Relaxed crystal structures

CdFe2Te4 (I-4), relaxed in r2SCAN+rVV10:
{"group": "I-4", "cell": {"a": 6.123, "c": 11.519}, "sites": [["Cd", "2a", 0, 0, 0], ["Fe", "2b", 0, 0, 0.5], ["Fe", "2c", 0, 0.5, 0.25], ["Te", "8g", 0.2745, 0.2633, 0.1383]]}

TlFeTe2 (I-42d), relaxed in r2SCAN+rVV10:
{"group": "I-42d", "cell": {"a": 7.712, "c": 8.665}, "sites": [["Fe", "4a", 0, 0, 0], ["Tl", "4b", 0, 0, 0.5], ["Te", "8d", 0.1654, 0.25, 0.125]]}

TlFeTe2 (Fdd2), relaxed in r2SCAN+rVV10:
{"group": "Fdd2", "cell": {"a": 11.179, "b": 8.884, "c": 10.505}, "sites": [["Fe", "8a", 0, 0, 0], ["Tl", "8a", 0, 0, 0.5883], ["Te", "16b", 0.2039, 0.0204, 0.1099]]}

Tl2CuFeGa2Te6 (P-4m2), relaxed in r2SCAN+rVV10:
{"group": "P-4m2", "cell": {"a": 4.182, "c": 20.328}, "sites": [["Fe", "1a", 0, 0, 0], ["Cu", "1d", 0, 0, 0.5], ["Ga", "2f", 0.5, 0.5, 0.35], ["Tl", "2g", 0, 0.5, 0.8296], ["Te", "2g", 0, 0.5, 0.0726], ["Te", "2g", 0, 0.5, 0.2708], ["Te", "2g", 0, 0.5, 0.5705]]}

Zn3Fe2Ga4Te12 (I-42m), relaxed in r2SCAN+rVV10:
{"group": "I-42m", "cell": {"a": 5.896, "c": 35.702}, "sites": [["Zn", "2a", 0, 0, 0], ["Zn", "4e", 0, 0, 0.3333], ["Fe", "4d", 0, 0.5, 0.25], ["Ga", "8h", 0, 0.5, 0.0842], ["Te", "8i", 0.2686, 0.2686, 0.0391], ["Te", "8i", 0.2709, 0.2709, 0.3708], ["Te", "8i", 0.2625, 0.2625, 0.7082]]}

Mg3Fe2Ga4Te12 (I-42m), relaxed in r2SCAN+rVV10:
{"group": "I-42m", "cell": {"a": 5.955, "c": 36.956}, "sites": [["Mg", "2a", 0, 0, 0], ["Mg", "4e", 0, 0, 0.3317], ["Fe", "4d", 0, 0.5, 0.25], ["Ga", "8h", 0, 0.5, 0.0844], ["Te", "8i", 0.2747, 0.2747, 0.0414], ["Te", "8i", 0.2757, 0.2757, 0.3726], ["Te", "8i", 0.2747, 0.2747, 0.7103]]}

Zn3Fe2In4Te12 (I-42m), relaxed in r2SCAN+rVV10:
{"group": "I-42m", "cell": {"a": 6.093, "c": 36.132}, "sites": [["Zn", "2a", 0, 0, 0], ["Zn", "4e", 0, 0, 0.3299], ["Fe", "4d", 0, 0.5, 0.25], ["In", "8h", 0, 0.5, 0.0862], ["Te", "8i", 0.2664, 0.2664, 0.0371], ["Te", "8i", 0.2695, 0.2695, 0.3646], ["Te", "8i", 0.2569, 0.2569, 0.7107]]}

Zn3Fe2Al4Te12 (I-42m), relaxed in r2SCAN+rVV10:
{"group": "I-42m", "cell": {"a": 5.904, "c": 35.921}, "sites": [["Zn", "2a", 0, 0, 0], ["Zn", "4e", 0, 0, 0.3324], ["Fe", "4d", 0, 0.5, 0.25], ["Al", "8h", 0, 0.5, 0.0844], ["Te", "8i", 0.2666, 0.2666, 0.0397], ["Te", "8i", 0.2686, 0.2686, 0.3709], ["Te", "8i", 0.2625, 0.2625, 0.7085]]}

Zn3Fe2Al4Te12 (I-42m), relaxed in HSE06+D3:
{"group": "I-42m", "cell": {"a": 5.825, "c": 35.284}, "sites": [["Zn", "2a", 0, 0, 0], ["Zn", "4e", 0, 0, 0.3327], ["Fe", "4d", 0, 0.5, 0.25], ["Al", "8h", 0, 0.5, 0.0842], ["Te", "8i", 0.2712, 0.2712, 0.0392], ["Te", "8i", 0.2728, 0.2728, 0.3708], ["Te", "8i", 0.2698, 0.2698, 0.7071]]}

Zn3Fe2Al4Te12 (I-42m), relaxed in r2SCAN:
{"group": "I-42m", "cell": {"a": 5.942, "c": 36.3}, "sites": [["Zn", "2a", 0, 0, 0], ["Zn", "4e", 0, 0, 0.3326], ["Fe", "4d", 0, 0.5, 0.25], ["Al", "8h", 0, 0.5, 0.0842], ["Te", "8i", 0.2644, 0.2644, 0.0401], ["Te", "8i", 0.266, 0.266, 0.3716], ["Te", "8i", 0.2593, 0.2593, 0.709]]}

Zn3Fe2Al4Te12 (P1), relaxed in r2SCAN+rVV10:
{"group": "P1", "cell": {"a": 17.908, "b": 5.97, "c": 7.246, "alpha": 114.35, "beta": 114.29, "gamma": 89.98}, "sites": [["Zn", "1a", 0, 0, 0], ["Zn", "1a", 0.3346, 0.0053, 0.0024], ["Zn", "1a", 0.6686, 0.0054, 0.0009], ["Fe", "1a", 0.168, 0.4993, -0.0005], ["Al", "1a", 0.5001, 0.5046, -0.0008], ["Al", "1a", 0.8357, 0.5062, 0.0012], ["Fe", "1a", 0.0853, 0.7524, 0.5012], ["Al", "1a", 0.4158, 0.7557, 0.4999], ["Al", "1a", 0.7519, 0.754, 0.4995], ["Te", "1a", 0.1302, 0.3838, 0.2578], ["Te", "1a", 0.467, 0.3762, 0.2675], ["Te", "1a", 0.8028, 0.3737, 0.2681], ["Te", "1a", 0.2875, 0.8955, 0.2619], ["Te", "1a", 0.6236, 0.8996, 0.2658], ["Te", "1a", 0.9592, 0.8979, 0.2697], ["Te", "1a", 0.0435, 0.6152, 0.7425], ["Te", "1a", 0.3666, 0.6017, 0.7318], ["Te", "1a", 0.7029, 0.6049, 0.7336], ["Te", "1a", 0.2073, 0.133, 0.738], ["Te", "1a", 0.5439, 0.1362, 0.7347], ["Te", "1a", 0.8789, 0.1379, 0.7327]]}

Zn3Fe2Al4Te12 (Cm), relaxed in r2SCAN+rVV10:
{"group": "Cm", "cell": {"a": 7.153, "b": 12.276, "c": 13.869, "beta": 90.13}, "sites": [["Zn", "2a", 0, 0, 0], ["Zn", "4b", 0.1654, 0.168, 0.5849], ["Fe", "4b", 0.3406, 0.3308, 0.2934], ["Al", "2a", 0.3317, 0, 0.2875], ["Al", "2a", 0.6606, 0, 0.5869], ["Al", "4b", 0.499, 0.1662, 0.9943], ["Te", "2a", 0.6663, 0, 0.3947], ["Te", "2a", 0.668, 0, 0.9156], ["Te", "2a", 0.9958, 0, 0.6576], ["Te", "2a", 0.9996, 0, 0.1886], ["Te", "4b", 0.0053, 0.3323, 0.1836], ["Te", "4b", 0.166, 0.1665, 0.9157], ["Te", "4b", 0.174, 0.1701, 0.3938], ["Te", "4b", 0.4962, 0.1668, 0.6622]]}
